Relaxed structures: Fm-3m SrF2(110) on Pm-3m SrTiO3(110)

3 cells of SrF2(110) on 3 of SrTiO3(110), with [1-1-2] along [1-11]; the film is strained by −4.4% and −4.4% in the plane and +4.0% along its normal. The learned potential PET-MAD placed the film on the substrate, for up to three pairs of terminations. DFT then relaxed up to 6 Å on each side of the interface, with the rest of the substrate held and the rest of the film rigid, and the same atoms of each slab alone.

The interface (54 F, 63 O, 48 Sr and 21 Ti atoms), relaxed in r2SCAN+rVV10:
186
Lattice="3.902 5.5182 0 -7.804 5.5182 0 0 0 51.2" pbc="T T F"
O -5.85 4.438 6.794
O -1.948 4.438 6.794
O 1.954 4.438 6.794
O 0.002 2.602 7.7
O -3.9 8.12 7.7
O 0.002 8.12 7.7
Ti -1.95 3.034 7.823
Ti 1.952 3.034 7.823
Ti -1.95 8.552 7.823
Sr 0.002 0.075 7.876
Sr -3.901 5.593 7.876
Sr 0.001 5.593 7.876
O -5.852 6.721 9.113
O -1.95 6.721 9.113
O 1.952 6.721 9.113
O -1.952 3.964 9.373
O 1.951 3.964 9.373
O -1.952 9.482 9.373
Sr -3.901 2.793 10.646
Sr 0.001 2.793 10.646
O -3.902 5.501 10.608
O 0 5.502 10.608
Ti -5.851 5.583 10.6
Ti -1.949 5.583 10.6
Ti 1.953 5.583 10.6
Sr -3.901 8.312 10.646
O -3.902 11.02 10.608
O -1.951 1.38 11.993
O -5.853 4.139 11.993
O -1.951 4.139 11.993
O 1.951 4.139 11.993
O -5.853 6.898 11.993
O -1.951 6.898 11.993
Sr 0 0 13.372
O -3.902 2.759 13.372
Ti -1.951 2.759 13.372
O 0 2.759 13.372
Ti 1.951 2.759 13.372
Sr -3.902 5.518 13.372
Sr 0 5.518 13.372
O -3.902 8.277 13.372
Ti -1.951 8.277 13.372
O -1.951 1.38 14.752
O -5.853 4.139 14.752
O -1.951 4.139 14.752
O 1.951 4.139 14.752
O -5.853 6.898 14.752
O -1.951 6.898 14.752
O 0 0 16.131
Sr -3.902 2.759 16.131
Sr 0 2.759 16.131
Ti -5.853 5.518 16.131
O -3.902 5.518 16.131
Ti -1.951 5.518 16.131
O 0 5.518 16.131
Ti 1.951 5.518 16.131
Sr -3.902 8.277 16.131
O -1.951 1.38 17.511
O -5.853 4.139 17.511
O -1.951 4.139 17.511
O 1.951 4.139 17.511
O -5.853 6.898 17.511
O -1.951 6.898 17.511
Sr 0 0 18.89
O -3.902 2.759 18.89
Ti -1.951 2.759 18.89
O 0 2.759 18.89
Ti 1.951 2.759 18.89
Sr -3.902 5.518 18.89
Sr 0 5.518 18.89
O -3.902 8.277 18.89
Ti -1.951 8.277 18.89
O 1.948 4.139 20.216
O -5.838 4.18 20.176
O -1.975 4.138 20.257
O -5.867 6.926 20.331
O -1.939 6.92 20.342
O 1.949 6.894 20.301
Sr -3.835 2.742 21.588
Sr -3.912 8.304 21.574
O -3.904 10.946 21.61
Sr -0.032 2.746 21.679
O -0.009 5.444 21.658
Ti -1.952 5.542 21.677
Ti 1.99 5.535 21.657
Ti -5.863 5.565 21.651
O -3.904 5.552 21.671
O -1.846 9.412 22.747
O 1.912 3.941 22.912
O -2.032 3.965 22.975
O 1.971 6.727 23.099
O -5.947 6.659 23.174
O -1.904 6.671 23.209
Sr 0.112 5.518 24.243
O -3.874 8.123 24.294
Ti -1.952 8.471 24.253
Sr -3.917 5.563 24.375
Ti -5.772 8.373 24.404
O -0.041 2.632 24.546
Ti -1.945 2.992 24.569
O -0.08 8.122 24.612
Sr -0.131 0.138 24.702
O -5.92 4.351 25.362
O 1.898 4.184 25.585
O -1.759 4.433 25.607
F -2.12 1.562 26.019
F -5.707 7 26.032
Sr 0.354 3.047 27.164
F -0.094 0.634 27.384
Sr -0.416 7.216 27.358
F -3.719 3.945 27.612
Sr -5.854 4.995 27.625
F -2.593 8.154 27.564
F 0.295 5.162 28.183
F 1.966 3.338 29.266
F -0.646 2.645 29.427
Sr 2.448 5.806 29.381
F -1.775 6.483 29.55
F 0.676 7.467 29.55
Sr -2.47 4.217 29.615
F -4.554 5.583 29.614
Sr -3.748 7.817 29.645
F -3.235 10.14 29.663
F -0.046 0.873 31.635
Sr 0.679 3.14 31.557
F 1.403 5.439 31.582
F -3.785 3.729 31.657
F -1.248 4.578 31.689
Sr -5.816 5.077 31.699
Sr -0.533 6.899 31.654
F -5.092 7.389 31.69
F -2.536 8.251 31.7
F -0.542 2.759 33.772
F 1.971 3.646 33.772
Sr -2.537 4.122 33.772
F -4.532 5.485 33.772
Sr 2.665 5.962 33.772
F -1.843 6.438 33.772
F 0.671 7.325 33.772
Sr -3.838 7.801 33.772
F -3.143 10.117 33.772
F 0.02 0.887 35.894
Sr 0.714 3.202 35.895
F -3.794 3.679 35.894
F -1.28 4.566 35.894
Sr -5.789 5.042 35.895
F 1.409 5.518 35.894
Sr -0.586 6.881 35.895
F -5.094 7.358 35.894
F -2.581 8.245 35.894
F -0.542 2.759 38.017
F 1.971 3.646 38.017
Sr -2.537 4.122 38.017
F -4.532 5.485 38.017
Sr 2.665 5.962 38.017
F -1.843 6.438 38.017
F 0.671 7.325 38.017
Sr -3.838 7.801 38.017
F -3.143 10.117 38.017
F 0.017 0.884 40.148
Sr 0.715 3.201 40.122
F -3.786 3.679 40.148
F -1.284 4.562 40.148
Sr -5.788 5.041 40.122
F 1.417 5.519 40.148
Sr -0.586 6.88 40.122
F -5.086 7.358 40.148
F -2.585 8.241 40.148
F -0.536 2.756 42.243
F 1.969 3.641 42.241
F -4.535 5.481 42.241
F -1.837 6.435 42.243
F 0.668 7.32 42.241
F -3.138 10.114 42.243
Sr -2.537 4.118 42.313
Sr 2.666 5.957 42.313
Sr -3.837 7.797 42.313
Sr 0.716 3.196 44.255
Sr -5.787 5.036 44.255
Sr -0.584 6.875 44.255
F 0.076 0.9 44.387
F -3.84 3.655 44.383
F -1.225 4.579 44.387
F 1.362 5.494 44.383
F -5.141 7.334 44.383
F -2.525 8.257 44.387

The strained slab of Fm-3m SrF2(110) alone (54 F and 27 Sr atoms), relaxed in r2SCAN+rVV10:
81
Lattice="3.902 5.5182 0 -7.804 5.5182 0 0 0 30.24" pbc="T T F"
F 0.071 0.899 6.629
F -3.844 3.654 6.63
F -1.23 4.579 6.63
F 1.357 5.494 6.628
F -5.147 7.334 6.628
F -2.531 8.257 6.627
Sr 0.711 3.196 6.761
Sr -5.79 5.035 6.761
Sr -0.588 6.875 6.761
Sr -2.54 4.118 8.702
Sr 2.661 5.957 8.698
Sr -3.842 7.797 8.696
F -0.541 2.755 8.773
F 1.966 3.642 8.773
F -4.536 5.481 8.774
F -1.843 6.436 8.774
F 0.666 7.321 8.774
F -3.144 10.112 8.773
F 0.011 0.883 10.868
Sr 0.71 3.2 10.894
F -3.793 3.679 10.869
F -1.29 4.562 10.867
Sr -5.795 5.04 10.894
F 1.409 5.517 10.869
Sr -0.591 6.88 10.894
F -5.093 7.357 10.868
F -2.591 8.241 10.868
F -0.548 2.759 12.998
F 1.965 3.645 12.998
Sr -2.543 4.121 12.998
F -4.538 5.485 12.998
Sr 2.659 5.961 12.998
F -1.849 6.437 12.998
F 0.665 7.324 12.998
Sr -3.844 7.8 12.998
F -3.149 10.116 12.998
F 0.015 0.886 15.121
Sr 0.708 3.202 15.121
F -3.8 3.678 15.121
F -1.286 4.565 15.121
Sr -5.795 5.041 15.121
F 1.403 5.518 15.121
Sr -0.592 6.88 15.121
F -5.1 7.357 15.121
F -2.587 8.244 15.121
F -0.548 2.759 17.243
F 1.965 3.645 17.243
Sr -2.543 4.121 17.243
F -4.538 5.485 17.243
Sr 2.659 5.961 17.243
F -1.849 6.437 17.243
F 0.665 7.324 17.243
Sr -3.844 7.8 17.243
F -3.149 10.116 17.243
Sr 0.709 3.2 19.348
Sr -5.794 5.04 19.348
Sr -0.592 6.879 19.348
F 0.01 0.883 19.375
F -3.792 3.679 19.374
F -1.29 4.562 19.375
F 1.411 5.518 19.374
F -5.092 7.357 19.374
F -2.591 8.241 19.375
F -0.543 2.755 21.469
F 1.963 3.64 21.467
Sr -2.543 4.117 21.539
F -4.541 5.48 21.467
Sr 2.66 5.957 21.539
F -1.843 6.434 21.469
F 0.662 7.319 21.467
Sr -3.843 7.796 21.539
F -3.144 10.113 21.469
Sr 0.71 3.195 23.482
Sr -5.793 5.035 23.482
Sr -0.59 6.874 23.482
F 0.07 0.899 23.613
F -3.846 3.654 23.609
F -1.231 4.578 23.613
F 1.356 5.494 23.609
F -5.147 7.333 23.609
F -2.531 8.257 23.613
